Relaxed structures: NaBTiO4

In NaBTiO4, one B atom in 5 was replaced by Zn, Cd or In. All runs used one cell of 35 atoms, in which the atoms and the lattice relaxed.

Zn substituting for B in NaBTiO4 (I-4), 1 in 5, spin-polarized, relaxed in r2SCAN:
{"group": "I-4", "cell": {"a": 11.045, "c": 7.577}, "sites": [["B", "8g", 0.0987, 0.3093, 0.0096], ["Na", "2d", 0, 0.5, 0.75], ["Na", "8g", 0.1027, 0.7953, 0.2094], ["O", "8g", 0.0176, 0.1343, 0.6568], ["O", "8g", 0.0229, 0.685, 0.927], ["O", "8g", 0.0857, 0.6122, 0.3736], ["O", "8g", 0.1065, 0.1958, 0.1113], ["O", "8g", 0.1893, 0.6926, 0.626], ["Ti", "2c", 0, 0.5, 0.25], ["Ti", "8g", 0.0975, 0.7874, 0.7697], ["Zn", "2b", 0, 0, 0.5]]}

Zn substituting for B in NaBTiO4 (I-4), 1 in 5, spin-polarized, relaxed in PBEsol:
{"group": "I-4", "cell": {"a": 11.079, "c": 7.601}, "sites": [["B", "8g", 0.0985, 0.691, 0.5093], ["Na", "2c", 0, 0.5, 0.25], ["Na", "8g", 0.1025, 0.2039, 0.7125], ["O", "8g", 0.0157, 0.8661, 0.1567], ["O", "8g", 0.0224, 0.3133, 0.4261], ["O", "8g", 0.0857, 0.3894, 0.8742], ["O", "8g", 0.1076, 0.8031, 0.6123], ["O", "8g", 0.1883, 0.3077, 0.1259], ["Ti", "2d", 0, 0.5, 0.75], ["Ti", "8g", 0.098, 0.2125, 0.2694], ["Zn", "2a", 0, 0, 0]]}

Cd substituting for B in NaBTiO4 (I-4), 1 in 5, spin-polarized, relaxed in r2SCAN:
{"group": "I-4", "cell": {"a": 10.996, "c": 7.814}, "sites": [["B", "8g", 0.1007, 0.8142, 0.7616], ["Cd", "2c", 0, 0.5, 0.25], ["Na", "2b", 0, 0, 0.5], ["Na", "8g", 0.1062, 0.2912, 0.9412], ["O", "8g", 0.0238, 0.1785, 0.6875], ["O", "8g", 0.0245, 0.6401, 0.4349], ["O", "8g", 0.084, 0.1157, 0.1182], ["O", "8g", 0.1131, 0.6984, 0.8544], ["O", "8g", 0.1779, 0.1908, 0.3751], ["Ti", "2a", 0, 0, 0], ["Ti", "8g", 0.0952, 0.282, 0.5313]]}

Cd substituting for B in NaBTiO4 (I-4), 1 in 5, spin-polarized, relaxed in PBEsol:
{"group": "I-4", "cell": {"a": 11.038, "c": 7.819}, "sites": [["B", "8g", 0.1007, 0.3144, 0.0111], ["Cd", "2b", 0, 0, 0.5], ["Na", "2d", 0, 0.5, 0.75], ["Na", "8g", 0.1065, 0.7912, 0.1937], ["O", "8g", 0.0229, 0.1387, 0.6846], ["O", "8g", 0.0235, 0.6806, 0.9376], ["O", "8g", 0.0838, 0.6142, 0.3689], ["O", "8g", 0.1155, 0.1993, 0.1038], ["O", "8g", 0.1765, 0.6897, 0.6268], ["Ti", "2c", 0, 0.5, 0.25], ["Ti", "8g", 0.0955, 0.7823, 0.7814]]}

In substituting for B in NaBTiO4 (I-4), 1 in 5, relaxed in r2SCAN:
{"group": "I-4", "cell": {"a": 10.993, "c": 7.716}, "sites": [["B", "8g", 0.1016, 0.6878, 0.511], ["In", "2a", 0, 0, 0], ["Na", "2c", 0, 0.5, 0.25], ["Na", "8g", 0.1064, 0.2108, 0.6903], ["O", "8g", 0.022, 0.3194, 0.4306], ["O", "8g", 0.0251, 0.862, 0.1699], ["O", "8g", 0.0855, 0.3854, 0.8695], ["O", "8g", 0.1115, 0.8053, 0.604], ["O", "8g", 0.1829, 0.3056, 0.1255], ["Ti", "2d", 0, 0.5, 0.75], ["Ti", "8g", 0.096, 0.2167, 0.2776]]}

In substituting for B in NaBTiO4 (I-4), 1 in 5, relaxed in PBEsol:
{"group": "I-4", "cell": {"a": 11.029, "c": 7.727}, "sites": [["B", "8g", 0.1015, 0.3122, 0.0107], ["In", "2b", 0, 0, 0.5], ["Na", "2d", 0, 0.5, 0.75], ["Na", "8g", 0.107, 0.7887, 0.192], ["O", "8g", 0.0216, 0.6823, 0.9302], ["O", "8g", 0.0242, 0.1374, 0.6702], ["O", "8g", 0.0853, 0.6132, 0.3701], ["O", "8g", 0.1133, 0.1957, 0.1045], ["O", "8g", 0.1816, 0.694, 0.626], ["Ti", "2c", 0, 0.5, 0.25], ["Ti", "8g", 0.0961, 0.7836, 0.7775]]}
